Relaxed point defects in PbSnTe2 (P4/mmm)

Each is one defect in a periodic cell, named by the atoms that it adds and removes. Nearby atoms may have rearranged, and its site needn't be the most stable one. Unless it was free, the lattice is the bulk crystal's, which may come from another functional.

One interstitial Li atom (LiPb12Sn12Te24, charge +1), relaxed in r2SCAN+rVV10:
49
Lattice="-4.5366 -9.0731 -6.4141 4.5366 -9.0731 6.4141 -9.0731 4.5366 6.4141" pbc="T T T"
Te -4.644 -9.109 -3.232
Sn -6.814 -6.905 -3.211
Sn -2.319 -11.634 -3.013
Sn -2.203 -6.522 -2.996
Pb -8.855 -4.508 -0.109
Te -2.25 -15.817 -0.04
Te -2.272 -11.402 -0.002
Te -6.786 -11.306 -0.045
Pb -4.475 -9.087 -0.033
Pb -0.036 -9.102 -0.028
Te -6.796 -6.867 -0.038
Te -11.301 -6.725 -0.029
Te -2.224 -6.747 0.004
Pb -4.594 -4.585 0.003
Te -2.324 -2.318 -0.045
Li -11.335 -4.539 1.797
Te -4.547 -13.598 3.16
Te 0.039 -13.583 3.191
Sn -6.839 -11.47 3.249
Sn 2.19 -11.367 3.205
Te -9.101 -9.104 3.196
Te -4.503 -9.075 3.194
Te -0.014 -9.072 3.185
Sn -6.797 -6.758 3.216
Te -4.574 -4.574 3.177
Te -8.944 -4.488 3.184
Te 0.009 -4.535 3.192
Sn -2.269 -2.246 3.225
Te -9.074 0.018 3.202
Te -4.497 0.053 3.19
Sn -2.226 -11.225 3.282
Sn -2.378 -6.895 3.312
Sn -6.827 -2.29 3.25
Pb 4.327 -9.13 6.297
Te -6.819 -11.427 6.367
Te -2.212 -11.273 6.385
Pb -8.989 -9.083 6.421
Pb -4.61 -9.119 6.408
Pb 0.051 -9.002 6.416
Te -6.783 -6.776 6.374
Te -2.309 -6.836 6.4
Pb -0.079 -4.569 6.4
Pb -4.52 -4.503 6.372
Te -6.832 -2.283 6.387
Pb -4.576 -0.03 6.414
Pb -9.022 0.071 6.423
Te -4.526 -4.523 9.565
Sn -6.78 -2.26 9.625
Sn -2.18 -6.715 9.695
